Relaxed structures from a DFT study of self-trapped holes (a peroxide at charge +2) in amorphous In-Ga-Zn oxide (In:Ga:Zn = 10:1:1)

They can include metastable forms and reference structures, such as a clean host or a free molecule. Learned potentials proposed many of the starting structures, and made any amorphous part.

A periodic cell (Ga6In60O105Zn6, charge +1, net moment 1 μB), relaxed in r2SCAN:
177
Lattice="13.4252 0 0 0 13.4252 0 0 0 13.4252" pbc="T T T"
O 5.64 0.369 0.104
O 2.078 0.683 0.123
O 6.42 10.557 0.085
O 11.571 12.409 0.164
In 10.523 3.287 0.379
O 2.753 9.082 0.473
In 0.543 2.126 0.629
O 12.514 3.705 0.56
In 8.957 6.051 0.682
O 0.784 6.125 0.856
O 10.905 6.906 0.919
O 10.135 1.351 1.016
In 6.029 2.348 1.05
In 2.635 7.051 1.117
In 3.777 13.347 1.144
In 3.202 3.59 1.341
In 7.189 12.811 1.328
O 0.982 11.174 1.368
In 12.397 10.616 1.464
In 5.831 5.949 1.642
O 10.496 9.653 1.712
O 9.43 4.309 1.831
O 3.799 5.491 1.863
O 4.129 1.847 2.001
In 5.911 9.84 2.021
In 11.407 0.185 2.069
In 13.157 4.917 2.144
O 5.223 7.839 2.132
O 7.31 1.303 2.293
O 1.311 3.405 2.261
O 13.409 0.954 2.43
In 2.548 10.078 2.396
O 5.651 11.944 2.426
O 8.96 12.492 2.507
O 6.132 4.015 2.56
O 7.873 6.376 2.686
In 11.2 7.766 2.753
O 12.868 8.98 2.766
O 2.916 12.29 2.811
O 7.745 9.483 2.939
O 2.449 7.872 3.094
O 12.149 11.983 3.071
In 9.439 10.65 3.239
In 8.056 4.31 3.376
In 0.888 12.583 3.42
O 4.326 9.868 3.523
O 12.268 3.631 3.731
O 12.724 6.397 3.719
In 8.541 0.776 3.805
Ga 7.968 7.873 3.799
O 10.633 0.891 4.026
In 0.612 2.419 4.006
In 4.324 7.775 4.141
In 0.67 8.046 4.076
O 1.276 10.307 4.136
Zn 5.068 4.014 4.221
O 9.798 8.048 4.316
In 4.485 11.891 4.3
Zn 10.835 2.72 4.726
O 1.746 0.902 4.82
O 8.768 2.855 4.799
O 6.515 7.712 4.917
O 1.221 4.205 5.046
O 4.234 5.735 5.021
O 10.293 11.067 5.1
O 4.829 0.357 5.212
O 6.814 4.633 5.202
O 3.891 3.006 5.313
In 11.453 12.87 5.322
In 12.801 4.982 5.392
O 0.01 12.345 5.377
O 8.043 13.211 5.519
Ga 3.348 1.299 5.666
O 2.738 11.665 5.782
O 12.538 1.46 6.004
O 5.543 11.186 5.983
O 1.068 8.203 6.095
O 8.204 9.78 6.082
In 10.18 9.075 6.242
Ga 7.779 3.503 6.336
O 11.086 3.996 6.273
In 2.84 4.508 6.28
O 4.344 8.2 6.287
In 0.885 10.588 6.252
In 5.842 6.241 6.35
In 6.27 9.287 6.52
In 6.381 0.218 6.635
O 12.273 9.594 6.716
In 8.87 11.636 6.726
In 0.666 0.278 6.91
O 12.374 6.348 6.868
O 6.768 2.261 7.255
Ga 13.002 8.01 7.256
O 10.673 12.761 7.357
O 2.57 1.006 7.457
O 8.501 4.784 7.462
In 3.924 11.205 7.518
In 10.42 5.592 7.583
In 2.721 7.965 7.584
In 12.013 2.657 7.667
O 2.286 5.953 7.691
O 10.099 7.616 7.711
O 0.301 3.89 7.758
O 6.714 7.552 7.888
O 2.165 9.914 7.922
O 0.208 11.898 7.95
O 5.52 5.089 8.099
O 5.123 12.931 8.092
O 3.439 3.452 8.194
Zn 11.766 11.107 8.241
O 9.963 10.299 8.253
O 7.852 12.63 8.267
O 5.55 10.109 8.45
O 13.405 1.414 8.912
In 5.6 3.066 8.893
O 0.256 7.701 8.935
O 10.571 2.045 9.044
In 1.636 2.752 8.999
In 0.128 5.581 9.016
In 7.383 5.794 9.023
In 9.575 0.162 9.052
Zn 6.364 11.755 9.18
In 3.715 0.411 9.313
O 11.485 4.948 9.283
In 3.575 5.388 9.341
O 3.719 7.523 9.503
In 9.539 8.674 9.511
O 3.078 11.912 9.462
In 1.231 11.018 9.606
In 5.772 8.448 9.691
O 12.601 10.357 9.962
O 7.306 3.93 10.092
O 8.981 6.61 10.112
O 5.312 1.426 10.2
O 1.625 4.612 10.225
In 12.031 1.475 10.541
O 7.702 9.203 10.509
O 8.439 0.915 10.634
O 4.525 4.077 10.61
O 2.454 1.481 10.663
O 6.215 6.575 10.727
O 10.984 13.039 10.698
In 13.048 8.444 10.907
In 10.84 5.915 11.028
O 10.972 8.042 11.04
In 8.825 2.953 11.082
O 6.226 11.916 11.109
O 1.545 9.409 11.164
O 13.022 6.281 11.267
O 4.809 9.393 11.386
In 3.194 8.182 11.495
O 0.804 12.123 11.518
In 6.634 0.623 11.667
Zn 7.696 7.355 11.651
In 11.914 11.393 11.697
Zn 3.426 2.936 11.768
Ga 1.426 0.417 11.858
O 10.575 2.2 11.926
In 6.126 4.477 11.903
O 9.961 10.474 11.942
In 7.942 10.725 12.02
O 13.332 1.429 12.108
In 1.085 5.261 12.328
Ga 5.039 10.98 12.274
O 9.725 4.756 12.362
O 2.856 6.459 12.454
In 10 0.202 12.64
O 7.266 2.607 12.579
O 12.57 9.661 12.868
In 1.701 10.711 12.895
O 8.176 12.719 12.889
O 1.952 3.482 12.982
O 3.577 11.728 13.041
In 10.512 8.759 13.106
O 4.736 3.494 13.227
O 8.602 7.933 13.163
O 6.964 5.653 13.39

A periodic cell (Ga6In60O105Zn6, charge +1, net moment 1 μB), relaxed in HSE06:
177
Lattice="13.4252 0 0 0 13.4252 0 0 0 13.4252" pbc="T T T"
O 5.634 0.369 0.111
O 2.086 0.72 0.078
O 6.426 10.529 0.069
O 11.616 12.401 0.191
In 10.525 3.26 0.38
O 2.796 9.088 0.476
In 0.568 2.159 0.6
O 12.504 3.69 0.585
In 8.97 6.024 0.686
O 0.787 6.134 0.833
In 6.025 2.348 1.045
O 10.891 6.911 0.978
O 10.211 1.333 1.078
In 2.623 7.074 1.09
In 3.749 13.382 1.111
In 3.22 3.629 1.287
O 1.012 11.113 1.339
In 7.181 12.834 1.331
In 12.434 10.599 1.504
In 5.854 5.953 1.643
O 10.525 9.674 1.748
O 9.404 4.27 1.802
O 3.818 5.527 1.782
O 4.114 1.877 1.959
In 5.953 9.834 2.024
In 11.526 0.214 2.106
In 13.155 4.934 2.12
O 1.342 3.469 2.223
O 5.301 7.832 2.179
O 7.325 1.319 2.29
O 0.065 0.993 2.408
In 2.571 10.091 2.385
O 5.714 11.913 2.451
O 8.921 12.476 2.513
O 6.129 4.017 2.551
O 7.899 6.342 2.699
In 11.209 7.781 2.789
O 2.94 12.313 2.782
O 12.854 8.994 2.858
O 7.775 9.452 2.94
O 2.463 7.879 3.086
O 12.271 12.013 3.071
In 9.425 10.655 3.242
In 8.054 4.278 3.362
O 4.339 9.869 3.485
In 0.948 12.615 3.501
O 12.309 3.608 3.742
O 12.761 6.372 3.697
In 8.564 0.757 3.792
Ga 7.983 7.843 3.802
In 0.696 2.47 3.944
O 10.65 0.857 4.041
In 4.347 7.785 4.129
In 0.696 8.021 4.07
Zn 5.082 3.998 4.233
O 1.354 10.37 4.166
O 9.806 8.031 4.34
In 4.504 11.88 4.279
Zn 10.868 2.691 4.742
O 1.733 0.918 4.783
O 8.781 2.854 4.791
O 6.542 7.702 4.934
O 4.253 5.731 5.01
O 1.222 4.186 5.096
O 10.288 11.089 5.091
O 4.807 0.333 5.226
O 6.822 4.618 5.196
O 3.874 2.986 5.301
In 12.802 4.968 5.382
O 0.008 12.36 5.432
In 11.453 12.876 5.379
O 8.025 13.23 5.516
Ga 3.325 1.281 5.662
O 2.716 11.635 5.737
O 5.503 11.144 5.97
O 12.469 1.41 6.108
O 1.061 8.21 6.081
O 8.201 9.801 6.091
Ga 7.787 3.501 6.332
O 11.099 3.985 6.283
In 2.87 4.506 6.272
In 5.855 6.232 6.337
O 4.353 8.195 6.256
In 10.166 9.08 6.253
In 0.863 10.59 6.273
In 6.274 9.279 6.519
In 6.374 0.246 6.632
O 12.264 9.584 6.728
In 8.858 11.649 6.718
O 12.324 6.371 6.789
In 0.614 0.28 6.993
Ga 12.999 7.993 7.236
O 6.757 2.273 7.253
O 2.532 0.999 7.436
O 10.638 12.739 7.391
O 8.501 4.779 7.464
In 2.742 7.969 7.544
In 3.917 11.201 7.488
In 10.412 5.599 7.551
In 11.992 2.67 7.709
O 2.326 5.964 7.653
O 10.047 7.604 7.691
O 0.258 3.912 7.816
O 6.697 7.543 7.885
O 2.16 9.9 7.912
O 0.19 11.879 7.984
O 5.526 5.077 8.082
O 5.11 12.935 8.067
O 3.42 3.448 8.193
O 9.952 10.268 8.258
Zn 11.747 11.075 8.269
O 7.844 12.619 8.254
O 5.541 10.103 8.439
In 5.607 3.072 8.906
O 0.196 7.68 8.932
O 13.398 1.432 8.951
In 1.616 2.784 9.01
In 7.372 5.792 9.021
In 9.545 0.158 9.07
O 10.578 2.023 9.08
In 0.085 5.587 9.067
Zn 6.343 11.76 9.166
In 3.693 0.42 9.272
O 11.447 4.993 9.273
In 3.575 5.392 9.308
O 3.049 11.929 9.397
O 3.721 7.523 9.473
In 9.518 8.647 9.495
In 1.229 11.007 9.614
In 5.779 8.455 9.683
O 12.595 10.361 10.002
O 7.299 3.946 10.112
O 8.959 6.614 10.108
O 5.267 1.432 10.192
O 1.625 4.648 10.213
O 8.334 0.965 10.533
O 7.709 9.214 10.517
In 11.994 1.433 10.569
O 2.438 1.485 10.632
O 4.525 4.106 10.593
O 6.212 6.596 10.717
O 10.936 13.018 10.747
In 13.015 8.445 10.917
In 10.804 5.931 11.021
O 10.944 8.05 11.046
In 8.792 2.928 11.106
O 6.231 11.918 11.109
O 1.528 9.401 11.168
O 13 6.282 11.271
In 3.189 8.188 11.438
O 4.788 9.406 11.357
O 0.831 12.118 11.517
Zn 7.697 7.37 11.646
In 6.61 0.632 11.658
Zn 3.432 2.931 11.735
In 11.893 11.367 11.733
Ga 1.413 0.424 11.831
In 6.116 4.49 11.899
O 10.513 2.134 11.962
O 9.941 10.494 12.04
In 7.937 10.755 12.012
O 13.321 1.433 12.102
In 1.098 5.295 12.308
Ga 5.049 10.969 12.274
O 9.751 4.734 12.356
O 2.833 6.501 12.429
O 7.241 2.597 12.578
In 10.034 0.155 12.744
O 1.952 3.511 12.949
O 12.533 9.633 12.887
In 1.74 10.708 12.883
O 8.169 12.761 12.884
O 3.593 11.737 13.03
In 10.5 8.759 13.149
O 4.742 3.481 13.196
O 8.627 7.882 13.168
O 6.966 5.638 13.39

A periodic cell (Ga6In60O105Zn6, charge +1, net moment 1 μB), relaxed in HSE06:
177
Lattice="13.4252 0 0 0 13.4252 0 0 0 13.4252" pbc="T T T"
O 5.634 0.384 0.111
O 2.087 0.692 0.113
O 6.41 10.529 0.101
O 11.562 12.383 0.137
In 10.527 3.257 0.39
O 2.731 9.108 0.528
In 0.561 2.115 0.635
O 12.501 3.646 0.64
In 8.932 6.01 0.654
O 0.777 6.073 0.849
O 10.855 6.868 0.871
O 10.168 1.327 1.037
In 6.011 2.359 1.051
In 2.562 7.081 1.127
In 3.767 13.361 1.159
In 3.204 3.621 1.31
O 0.954 11.189 1.329
In 7.16 12.854 1.342
In 12.396 10.541 1.411
In 5.816 5.974 1.623
O 10.469 9.621 1.672
O 9.389 4.278 1.8
O 3.793 5.532 1.784
O 4.117 1.875 1.973
In 11.447 0.174 2.067
In 5.923 9.888 2.075
In 13.184 4.889 2.172
O 5.326 7.859 2.225
O 7.316 1.346 2.296
O 1.336 3.386 2.263
O 0.012 0.907 2.442
In 2.552 10.09 2.418
O 5.641 11.975 2.446
O 6.117 4.044 2.543
O 12.851 8.824 2.54
O 8.906 12.515 2.506
O 7.865 6.354 2.654
In 11.186 7.689 2.7
O 2.903 12.303 2.816
O 7.759 9.525 2.994
O 12.081 11.91 3.008
O 2.446 7.84 3.125
In 9.481 10.686 3.14
In 0.83 12.454 3.314
In 8.042 4.296 3.355
O 4.327 9.897 3.544
O 12.738 6.382 3.701
Ga 7.934 7.855 3.734
In 8.571 0.803 3.782
O 12.307 3.596 3.766
O 10.656 0.85 4.043
In 0.657 2.415 4.002
In 0.627 8.169 4.019
O 1.24 10.275 4.044
In 4.322 7.798 4.145
Zn 5.089 4.029 4.231
O 9.776 7.959 4.268
In 4.447 11.916 4.362
Zn 10.864 2.693 4.752
O 8.789 2.873 4.785
O 1.762 0.968 4.912
O 4.269 5.763 5.023
O 6.569 7.741 4.96
O 10.239 11.053 5.042
O 1.209 4.206 5.077
O 4.862 0.414 5.196
O 6.84 4.639 5.191
O 3.907 3.037 5.326
O 0.047 12.313 5.298
In 11.493 12.821 5.326
In 12.799 5.002 5.395
O 8.061 13.318 5.539
Ga 3.385 1.331 5.709
O 2.87 11.858 5.942
O 5.649 11.232 5.975
O 12.529 1.361 6.074
O 0.963 8.354 6.086
In 10.106 8.925 6.137
In 1.167 10.65 6.128
Ga 7.793 3.51 6.333
O 11.123 3.973 6.304
In 2.851 4.544 6.254
In 5.876 6.247 6.34
O 4.342 8.244 6.258
O 8.259 9.774 6.358
In 6.272 9.305 6.526
In 6.367 0.245 6.615
In 8.861 11.698 6.598
O 12.218 6.467 6.714
In 0.774 0.246 6.816
O 11.984 9.564 6.855
Ga 12.937 8.06 7.248
O 6.771 2.277 7.255
O 10.691 12.626 7.349
O 2.598 1.066 7.516
O 8.507 4.792 7.464
In 2.725 7.99 7.544
In 10.416 5.602 7.571
O 2.298 6 7.638
In 3.997 11.265 7.569
In 12.053 2.622 7.675
O 0.271 3.943 7.794
O 9.927 7.617 7.75
O 6.678 7.543 7.899
O 2.242 9.922 7.926
O 0.32 11.876 7.863
O 5.54 5.08 8.076
O 5.213 12.975 8.147
O 3.426 3.509 8.176
Zn 11.888 11.133 8.186
O 7.974 12.515 8.295
O 5.577 10.116 8.454
O 10.028 10.299 8.616
In 5.602 3.078 8.894
O 0.177 7.683 8.916
O 13.414 1.468 8.972
O 10.602 1.99 9.028
In 1.644 2.772 8.978
In 7.366 5.785 9.029
In 9.596 0.142 9.069
In 0.109 5.588 9.084
Zn 6.433 11.743 9.195
In 3.732 0.427 9.327
O 11.464 5.017 9.281
In 3.578 5.402 9.299
O 3.703 7.525 9.476
O 3.122 11.932 9.489
In 9.446 8.525 9.613
In 1.279 11.033 9.587
In 5.753 8.449 9.684
O 12.655 10.393 9.944
O 7.296 3.928 10.106
O 5.296 1.462 10.225
O 1.644 4.643 10.216
O 8.93 6.533 10.202
O 7.661 9.187 10.545
O 8.393 0.925 10.592
In 12.027 1.461 10.565
O 4.511 4.101 10.588
O 2.45 1.493 10.657
O 6.161 6.575 10.701
O 10.97 13.029 10.71
In 13.029 8.461 10.893
O 10.965 8.002 11.048
In 8.79 2.927 11.112
In 10.837 5.889 11.061
O 6.24 11.905 11.13
O 1.536 9.413 11.17
O 13.027 6.279 11.271
In 3.175 8.182 11.442
O 4.783 9.39 11.381
O 0.848 12.126 11.504
In 6.624 0.622 11.67
Zn 3.418 2.937 11.746
Zn 7.579 7.322 11.723
In 11.884 11.366 11.676
Ga 1.426 0.427 11.85
O 10.54 2.159 11.935
In 6.099 4.458 11.89
O 9.929 10.452 11.947
O 13.322 1.412 12.133
In 7.927 10.726 12.053
In 1.11 5.278 12.317
Ga 5.044 10.962 12.285
O 9.74 4.709 12.368
O 2.815 6.52 12.467
O 7.243 2.605 12.584
In 10.007 0.173 12.675
O 12.517 9.632 12.814
In 1.738 10.735 12.889
O 8.169 12.732 12.907
O 1.942 3.493 12.975
In 10.473 8.73 13.094
O 3.6 11.729 13.06
O 4.728 3.49 13.209
O 8.574 7.904 13.172
O 6.926 5.67 13.354
